Relaxed structures from a DFT study of an ordered monolayer of the phosphonic acid C4H11O3P (R-PO(OH)2 → RPO3* + H2, R = butyl) on bare TiN(100)

They can include metastable forms, forms that only their symmetry keeps from distorting, and reference structures, such as a clean host or a free molecule. Many lattices were held, and may come from another functional. Learned potentials proposed many of the starting structures, and made any amorphous part.

A slab (8 C, 18 H, 20 N, 6 O, 2 P and 20 Ti atoms), relaxed in rev-vdW-DF2 with the first 20 atoms held:
74
Lattice="0 10.77 0 -4.1423 -0.8285 0 0 0 36" pbc="T T F"
Ti -2.071 -0.414 1
N 0 0 1
N -2.485 1.657 1
Ti -0.414 2.071 1
Ti -2.9 3.728 1
N -0.828 4.142 1
N -3.314 5.799 1
Ti -1.243 6.213 1
Ti -3.728 7.87 1
N -1.657 8.285 1
N -2.071 -0.414 3.112
Ti 0 0 3.112
Ti -2.485 1.657 3.112
N -0.414 2.071 3.112
N -2.9 3.728 3.112
Ti -0.828 4.142 3.112
Ti -3.314 5.799 3.112
N -1.243 6.214 3.112
N -3.728 7.87 3.112
Ti -1.657 8.285 3.112
Ti -0.414 2.071 5.242
Ti -2.893 3.701 5.209
N -3.309 5.801 5.222
Ti -1.238 6.217 5.179
Ti -3.734 7.9 5.214
Ti -2.074 10.351 5.246
N -0.004 0.003 5.285
N -2.485 1.651 5.28
N -0.827 4.137 5.275
N -1.657 8.291 5.278
N -1.237 6.22 7.155
N -0.408 2.117 7.299
N -2.898 3.72 7.292
Ti -3.288 5.805 7.303
N -3.726 7.881 7.307
N -2.085 10.305 7.302
Ti -2.501 1.688 7.515
Ti -0.841 4.186 7.526
Ti -1.652 8.233 7.526
Ti -4.137 9.911 7.534
O -3.392 5.78 9.242
O -2.311 1.517 9.349
O -0.985 4.857 9.337
O -0.221 0.126 9.379
O -1.514 7.566 9.391
P -0.646 6.321 9.83
P -1.206 0.954 10.351
H -2.309 9.635 10.788
O -0.547 2.031 11.129
C -1.962 -0.29 11.406
H -2.854 4.211 11.46
C -0.536 6.226 11.612
H -0.166 4.092 11.718
H -2.853 0.208 11.823
H -0.113 7.192 11.946
C -3.807 4.197 12.023
H -1.555 6.151 12.031
H -0.161 9.469 12.083
C -1.019 10.014 12.52
H -0.598 0.127 13.033
H -2.19 8.268 13.029
H -1.81 2.807 13.321
C -3.511 4.16 13.523
C -1.735 9.133 13.545
H -3.345 1.998 13.687
H -2.933 5.058 13.817
C -2.74 2.894 13.906
H -2.577 9.705 13.972
H -0.318 5.038 14.09
H -4.132 7.214 14.291
C -0.832 8.641 14.675
H -2.484 2.885 14.978
H -0.405 9.487 15.238
H -1.39 8.01 15.385

A slab (8 C, 18 H, 20 N, 6 O, 2 P and 20 Ti atoms), relaxed in rev-vdW-DF2 with the first 20 atoms held:
74
Lattice="5.7992 3.3138 0 -3.3138 5.7992 0 0 0 36" pbc="T T F"
N 0 0 1
Ti -0.414 2.071 1
N 1.657 2.485 1
Ti 3.728 2.9 1
N -0.828 4.142 1
Ti 1.243 4.556 1
N 3.314 4.971 1
Ti -1.243 6.213 1
N 0.828 6.628 1
Ti 2.9 7.042 1
Ti 0 0 3.112
N -0.414 2.071 3.112
Ti 1.657 2.485 3.112
N 3.728 2.9 3.112
Ti -0.828 4.142 3.112
N 1.243 4.557 3.112
Ti 3.314 4.971 3.112
N -1.243 6.213 3.112
Ti 0.828 6.628 3.112
N 2.9 7.042 3.112
N 0.001 0 5.214
Ti -0.395 2.027 5.231
Ti 3.751 2.894 5.248
N -0.828 4.13 5.246
Ti 1.244 4.558 5.222
N 3.313 4.983 5.248
Ti -1.264 6.218 5.246
Ti 2.88 7.086 5.232
N 1.662 2.488 5.282
N 0.824 6.625 5.283
N 1.242 4.558 7.24
N -0.378 2.003 7.341
N 3.746 2.907 7.26
Ti -0.84 4.11 7.343
Ti 3.325 5.005 7.347
N -1.257 6.205 7.258
N 2.861 7.108 7.342
Ti 1.667 2.5 7.494
Ti 0.816 6.608 7.507
Ti 5.795 3.314 8.044
O -0.719 4.034 9.271
O 3.195 5.074 9.283
O 2.051 2.817 9.406
O 0.433 6.283 9.43
O 4.635 3.064 9.704
O -2.154 6.049 9.69
P 3.238 3.675 9.942
P -0.764 5.428 9.945
H 3.34 7.231 11.613
C 3.005 3.976 11.703
C -0.615 5.064 11.708
H 0.107 4.229 11.755
H 2.22 4.751 11.756
H 1.788 2.232 12.087
H 3.943 4.447 12.05
C -1.964 4.63 12.3
H -2.635 5.506 12.349
H -0.188 5.915 12.256
H 3.493 2.059 12.55
C 2.641 2.762 12.552
H -1.237 3.058 13.595
C -1.817 3.997 13.685
H 2.015 6.371 13.698
C 2.292 3.137 13.994
H 1.463 3.869 13.987
H -1.223 4.662 14.338
C 2.629 7.027 14.336
H 1.031 1.404 14.394
H 3.152 3.655 14.458
H 2.066 7.964 14.489
C 1.897 1.926 14.837
H -0.589 7 14.902
H 2.738 6.535 15.316
H 1.624 2.216 15.864

A slab (8 C, 18 H, 20 N, 6 O, 2 P and 20 Ti atoms), relaxed in rev-vdW-DF2 with the first 20 atoms held:
74
Lattice="0 10.77 0 -4.1423 -0.8285 0 0 0 36" pbc="T T F"
Ti -2.071 -0.414 1
N 0 0 1
N -2.485 1.657 1
Ti -0.414 2.071 1
Ti -2.9 3.728 1
N -0.828 4.142 1
N -3.314 5.799 1
Ti -1.243 6.213 1
Ti -3.728 7.87 1
N -1.657 8.285 1
N -2.071 -0.414 3.112
Ti 0 0 3.112
Ti -2.485 1.657 3.112
N -0.414 2.071 3.112
N -2.9 3.728 3.112
Ti -0.828 4.142 3.112
Ti -3.314 5.799 3.112
N -1.243 6.214 3.112
N -3.728 7.87 3.112
Ti -1.657 8.285 3.112
Ti -0.418 2.082 5.215
Ti -2.899 3.719 5.216
Ti -1.249 6.26 5.236
Ti -3.725 7.869 5.238
N -1.654 8.285 5.219
N -4.139 9.938 5.248
Ti -2.059 10.31 5.232
N -2.486 1.649 5.272
N -0.832 4.151 5.273
N -3.313 5.803 5.253
N -1.255 6.256 7.243
N -2.067 10.313 7.237
N -0.422 2.108 7.272
N -2.894 3.69 7.274
Ti -4.118 9.915 7.349
Ti -3.302 5.83 7.358
N -3.722 7.871 7.429
Ti -2.504 1.672 7.452
Ti -0.838 4.121 7.453
Ti -1.687 8.277 8.08
O -0.13 0.256 9.259
O -3.335 5.506 9.277
O -2.393 1.304 9.377
O -0.886 4.507 9.374
O -1.479 7.122 9.718
O -1.95 9.436 9.707
P -1.512 0.131 9.92
P -0.523 5.926 9.929
H -2.648 3.746 11.635
C -1.312 0.345 11.695
C -0.311 5.784 11.711
H -3.703 9.006 11.732
H -0.81 1.32 11.837
H -4.117 2.828 11.947
H -4.001 5.919 12.013
H -2.312 0.425 12.155
C -3.604 3.777 12.191
H -1.321 5.757 12.16
H -1.066 9.021 12.152
C -0.502 9.96 12.3
C -3.344 3.874 13.698
H -1.556 2.625 13.771
H -2.621 7.975 13.806
C -0.19 10.155 13.785
H -3.752 -0.512 13.921
H -2.818 4.824 13.91
H -3.064 1.751 14.111
H -0.171 4.773 14.227
C -2.538 2.707 14.263
H -0.006 8.047 14.314
H -1.131 10.298 14.348
C -3.555 8.146 14.368
H -2.363 2.823 15.344
H -3.287 8.312 15.424

A slab (4 C, 9 H, 12 N, 3 O, 1 P and 12 Ti atoms), relaxed in rev-vdW-DF2 with the first 12 atoms held:
41
Lattice="-3.3138 5.7992 0 -4.1423 -0.8285 0 0 0 36" pbc="T T F"
Ti -2.071 -0.414 1
N 0 0 1
Ti -4.557 1.243 1
N -2.485 1.657 1
N -4.971 3.314 1
Ti -2.9 3.728 1
N -2.071 -0.414 3.112
Ti 0 0 3.112
N -4.557 1.243 3.112
Ti -2.485 1.657 3.112
Ti -4.971 3.314 3.112
N -2.9 3.728 3.112
N -4.139 -0.828 5.232
Ti -2.068 -0.412 5.2
Ti -4.561 1.266 5.239
Ti -2.895 3.703 5.239
N -2.485 1.657 5.29
N -4.971 3.314 5.289
N -2.068 -0.41 7.182
Ti -4.125 -0.824 7.316
N -4.564 1.27 7.346
N -2.896 3.697 7.34
Ti -2.488 1.627 7.524
Ti -4.985 3.336 7.511
O -3.411 5.771 9.275
O -2.366 0.943 9.406
O -5.142 4.011 9.372
P -4.823 5.49 9.821
H -2.975 4.198 11.554
C -4.765 5.426 11.62
H -4.459 3.293 11.814
H -2.485 -0.408 12.005
H -1.013 0.586 11.95
C -3.938 4.224 12.099
H -1.902 2.961 13.514
C -3.673 4.231 13.605
H -3.411 2.075 13.824
H -3.132 5.156 13.881
C -2.866 3.008 14.048
H -4.634 4.264 14.152
H -2.655 3.025 15.128

A slab (4 C, 9 H, 12 N, 3 O, 1 P and 12 Ti atoms), relaxed in rev-vdW-DF2 with the first 12 atoms held:
41
Lattice="-3.3138 5.7992 0 -4.1423 -0.8285 0 0 0 36" pbc="T T F"
Ti -2.071 -0.414 1
N 0 0 1
Ti -4.557 1.243 1
N -2.485 1.657 1
N -4.971 3.314 1
Ti -2.9 3.728 1
N -2.071 -0.414 3.112
Ti 0 0 3.112
N -4.557 1.243 3.112
Ti -2.485 1.657 3.112
Ti -4.971 3.314 3.112
N -2.9 3.728 3.112
Ti -2.076 -0.389 5.238
Ti -4.552 1.218 5.238
N -4.968 3.315 5.232
Ti -2.896 3.728 5.201
N 0 0 5.29
N -2.485 1.657 5.29
N -2.896 3.729 7.182
N -2.079 -0.385 7.344
N -4.553 1.214 7.342
Ti -4.954 3.318 7.317
Ti -2.5 1.68 7.518
Ti -3.317 5.772 7.514
O -5.072 3.295 9.274
O -2.653 2.354 9.386
O -3.2 5.089 9.39
P -2.342 3.839 9.821
H -4.305 -0.227 11.649
C -2.286 3.808 11.616
H -5.248 4.8 11.594
H -5.709 2.172 11.834
H -3.265 3.475 11.996
C -5.978 4.303 12.255
C -3.796 -0.523 12.584
H -2.553 1.256 12.713
H -5.441 4.064 13.193
H -3.715 5.59 13.208
C -3.29 0.714 13.322
H -4.112 1.409 13.56
H -2.802 0.439 14.273

A slab (4 C, 9 H, 12 N, 3 O, 1 P and 12 Ti atoms), relaxed in rev-vdW-DF2 with the first 12 atoms held:
41
Lattice="-3.3138 5.7992 0 -4.1423 -0.8285 0 0 0 36" pbc="T T F"
Ti -2.071 -0.414 1
N 0 0 1
Ti -4.557 1.243 1
N -2.485 1.657 1
N -4.971 3.314 1
Ti -2.9 3.728 1
N -2.071 -0.414 3.112
Ti 0 0 3.112
N -4.557 1.243 3.112
Ti -2.485 1.657 3.112
Ti -4.971 3.314 3.112
N -2.9 3.728 3.112
Ti -4.56 1.244 5.2
N -2.489 1.656 5.235
Ti -2.904 3.751 5.236
Ti -5.38 5.362 5.237
N 0 0 5.288
N -4.971 3.314 5.287
N -4.562 1.242 7.179
Ti -2.504 1.653 7.321
N -2.904 3.755 7.341
N -5.377 5.357 7.34
Ti -4.14 -0.803 7.503
Ti -4.959 3.288 7.515
O -2.381 1.673 9.309
O -4.251 -0.118 9.366
O -4.806 2.618 9.369
P -5.1 1.129 9.818
H -4.119 4.868 11.231
C -4.967 1.223 11.61
H -3.924 1.539 11.775
H -5.592 2.086 11.899
H -6.807 4.702 11.959
C -3.73 5.319 12.16
H -2.247 0.626 12.42
C -1.164 0.824 12.467
H -3.335 3.389 13.119
C -3.86 4.335 13.322
H -0.959 1.109 13.517
H -4.916 4.089 13.522
H -3.44 4.758 14.251

A slab (8 C, 18 H, 28 N, 6 O, 2 P and 28 Ti atoms), relaxed in rev-vdW-DF2 with the first 28 atoms held:
90
Lattice="-5.7992 7.4561 0 -5.7992 -3.3138 0 0 0 36" pbc="T T F"
Ti -6.214 -1.243 1
N -4.142 -0.829 1
Ti -2.071 -0.414 1
N 0 0 1
N -6.628 0.828 1
Ti -4.557 1.243 1
N -2.485 1.657 1
N -9.113 2.485 1
Ti -7.042 2.9 1
N -4.971 3.314 1
Ti -2.9 3.728 1
Ti -9.527 4.556 1
N -7.456 4.971 1
Ti -5.385 5.385 1
N -6.214 -1.243 3.112
Ti -4.142 -0.829 3.112
N -2.071 -0.414 3.112
Ti 0 0 3.112
Ti -6.628 0.828 3.112
N -4.557 1.243 3.112
Ti -2.485 1.657 3.112
Ti -9.113 2.485 3.112
N -7.042 2.9 3.112
Ti -4.971 3.314 3.112
N -2.9 3.728 3.112
N -9.527 4.557 3.112
Ti -7.456 4.971 3.112
N -5.385 5.385 3.112
Ti -6.245 -1.241 5.184
N -4.141 -0.828 5.232
Ti -2.038 -0.413 5.21
Ti -8.702 0.431 5.246
Ti -4.575 1.271 5.214
N -2.505 1.659 5.247
Ti -7.043 2.901 5.217
Ti -9.53 4.522 5.23
N -6.633 0.826 5.278
N -9.111 2.481 5.291
N -4.972 3.32 5.29
N -11.588 4.141 5.28
N -7.452 4.98 5.26
Ti -5.371 5.38 5.252
N -6.227 -1.244 7.165
Ti -4.135 -0.828 7.205
N -7.038 2.891 7.178
N -2.073 -0.412 7.325
N -4.573 1.225 7.337
N -2.921 3.722 7.348
N -9.517 4.569 7.334
Ti -2.556 1.634 7.369
Ti -7.478 5.066 7.391
N -5.35 5.417 7.367
Ti -5.763 -3.258 7.474
Ti -6.583 0.729 7.514
Ti -9.044 2.471 7.499
Ti -5.033 3.285 7.489
O -2.383 1.626 9.341
O -5.793 -2.552 9.384
O -6.322 0.038 9.404
O -8.319 2.518 9.401
O -5.699 3.059 9.383
O -7.439 4.892 9.364
P -6.746 -1.402 9.856
P -7.142 3.449 9.86
H -3.941 -1.272 11.122
H -4.25 3.668 11.356
C -6.796 -1.402 11.655
C -7.146 3.414 11.655
H -1.957 2.392 11.908
H -8.161 3.739 11.937
H -6.048 5.279 11.874
H -5.57 0.347 12.005
H -1.067 0.855 11.964
H -7.053 2.355 11.954
C -4.271 -1.37 12.172
C -6.082 4.279 12.347
H -4.371 -2.456 12.359
C -5.632 -0.697 12.358
C -4.673 3.68 12.374
H -4.734 2.624 12.697
H -2.219 -1.166 12.908
H -3.182 0.327 12.987
H -9.521 2.207 13.044
C -3.225 -0.768 13.107
H -8.532 0.758 13.322
C -3.765 4.457 13.327
H -5.866 -0.654 13.439
H -6.413 4.44 13.39
H -3.47 -0.975 14.162
H -4.137 4.403 14.363

A slab (8 C, 18 H, 28 N, 6 O, 2 P and 28 Ti atoms), relaxed in rev-vdW-DF2 with the first 28 atoms held:
90
Lattice="-5.7992 7.4561 0 -5.7992 -3.3138 0 0 0 36" pbc="T T F"
Ti -6.214 -1.243 1
N -4.142 -0.829 1
Ti -2.071 -0.414 1
N 0 0 1
N -6.628 0.828 1
Ti -4.557 1.243 1
N -2.485 1.657 1
N -9.113 2.485 1
Ti -7.042 2.9 1
N -4.971 3.314 1
Ti -2.9 3.728 1
Ti -9.527 4.556 1
N -7.456 4.971 1
Ti -5.385 5.385 1
N -6.214 -1.243 3.112
Ti -4.142 -0.829 3.112
N -2.071 -0.414 3.112
Ti 0 0 3.112
Ti -6.628 0.828 3.112
N -4.557 1.243 3.112
Ti -2.485 1.657 3.112
Ti -9.113 2.485 3.112
N -7.042 2.9 3.112
Ti -4.971 3.314 3.112
N -2.9 3.728 3.112
N -9.527 4.557 3.112
Ti -7.456 4.971 3.112
N -5.385 5.385 3.112
Ti -6.196 -1.245 5.234
Ti -2.081 -0.386 5.192
Ti -4.556 1.243 5.23
Ti -7.034 2.871 5.192
Ti -2.915 3.731 5.234
Ti -9.554 4.553 5.229
N -7.456 4.971 5.232
Ti -5.357 5.388 5.229
N -4.143 -0.832 5.283
N -0.003 -0.003 5.283
N -6.625 0.814 5.259
N -2.487 1.672 5.261
N -9.11 2.488 5.283
N -4.97 3.317 5.283
N -2.078 -0.41 7.165
N -7.038 2.896 7.165
Ti -7.456 4.971 7.203
N -6.178 -1.247 7.346
N -4.554 1.243 7.324
N -2.932 3.733 7.347
N -9.538 4.556 7.345
N -5.372 5.386 7.342
Ti -6.571 0.771 7.391
Ti -2.539 1.716 7.394
Ti -4.068 -0.864 7.512
Ti -0.037 -0.019 7.458
Ti -9.074 2.504 7.465
Ti -5.043 3.352 7.503
O -6.636 0.97 9.347
O -3.326 -0.856 9.403
O -0.715 -0.327 9.357
O -2.456 1.519 9.356
O -8.403 2.796 9.369
O -5.796 3.353 9.397
P -6.964 2.404 9.847
P -2.144 0.08 9.85
H -10.832 4.07 11.344
C -2.106 0.055 11.647
C -7.034 2.384 11.642
H -6.612 -1.505 11.742
H -5.007 1.598 11.709
H -4.846 4.116 11.708
H -7.716 1.549 11.869
H -2.066 -1.004 11.955
H -3.089 0.443 11.962
H -7.542 3.309 11.967
C -0.957 0.855 12.284
C -5.673 2.218 12.336
C -11.228 4.238 12.36
C -5 3.556 12.647
H -2.927 2.891 12.746
H -4.239 -1.456 12.814
H -5.611 6.552 12.793
C -4.407 -2.468 13.211
H -9.234 4.468 13.232
H -1.266 1.126 13.311
H -5.82 1.66 13.28
H -5.693 4.159 13.264
C -3.675 3.387 13.386
H -9.059 1.044 13.7
H -4.754 -2.364 14.254
H -3.8 2.771 14.293

A slab (8 C, 18 H, 28 N, 6 O, 2 P and 28 Ti atoms), relaxed in rev-vdW-DF2 with the first 28 atoms held:
90
Lattice="-5.7992 7.4561 0 -5.7992 -3.3138 0 0 0 36" pbc="T T F"
Ti -6.214 -1.243 1
N -4.142 -0.829 1
Ti -2.071 -0.414 1
N 0 0 1
N -6.628 0.828 1
Ti -4.557 1.243 1
N -2.485 1.657 1
N -9.113 2.485 1
Ti -7.042 2.9 1
N -4.971 3.314 1
Ti -2.9 3.728 1
Ti -9.527 4.556 1
N -7.456 4.971 1
Ti -5.385 5.385 1
N -6.214 -1.243 3.112
Ti -4.142 -0.829 3.112
N -2.071 -0.414 3.112
Ti 0 0 3.112
Ti -6.628 0.828 3.112
N -4.557 1.243 3.112
Ti -2.485 1.657 3.112
Ti -9.113 2.485 3.112
N -7.042 2.9 3.112
Ti -4.971 3.314 3.112
N -2.9 3.728 3.112
N -9.527 4.557 3.112
Ti -7.456 4.971 3.112
N -5.385 5.385 3.112
Ti -6.197 -1.245 5.235
Ti -2.08 -0.385 5.193
Ti -4.557 1.243 5.232
Ti -7.035 2.87 5.192
Ti -2.915 3.73 5.234
Ti -9.554 4.553 5.229
N -7.456 4.971 5.232
Ti -5.357 5.389 5.228
N -4.144 -0.831 5.283
N -0.003 -0.002 5.282
N -6.625 0.813 5.261
N -2.488 1.672 5.262
N -9.11 2.487 5.282
N -4.97 3.316 5.283
N -2.078 -0.41 7.165
N -7.038 2.895 7.164
Ti -7.456 4.971 7.203
N -6.179 -1.247 7.348
N -4.555 1.243 7.328
N -2.932 3.732 7.349
N -9.539 4.555 7.343
N -5.373 5.386 7.342
Ti -6.572 0.771 7.396
Ti -2.539 1.715 7.396
Ti -4.069 -0.865 7.511
Ti -0.036 -0.019 7.456
Ti -9.075 2.502 7.465
Ti -5.044 3.351 7.499
O -3.325 -0.863 9.399
O -0.713 -0.332 9.358
O -6.64 0.974 9.361
O -2.455 1.513 9.358
O -8.406 2.795 9.357
O -5.804 3.36 9.395
P -2.144 0.072 9.849
P -6.967 2.41 9.854
H -4.234 2.637 11.432
H -10.867 3.985 11.377
C -2.112 0.036 11.645
H -6.607 -1.533 11.738
C -7.078 2.464 11.662
H -2.07 -1.025 11.946
H -8.101 2.82 11.864
H -5.988 4.325 11.909
H -3.097 0.421 11.955
H -7.027 1.417 12.009
C -0.967 0.835 12.29
C -6.047 3.333 12.39
C -11.247 4.205 12.389
C -4.65 2.717 12.453
H -4.222 -1.492 12.734
H -4.736 1.685 12.848
H -5.641 6.544 12.874
H -3.653 4.573 12.991
C -4.405 -2.477 13.191
H -9.241 4.446 13.237
H -1.285 1.119 13.31
C -3.714 3.531 13.344
H -2.693 3.119 13.351
H -6.414 3.5 13.421
H -4.742 -2.307 14.228
H -4.078 3.554 14.385
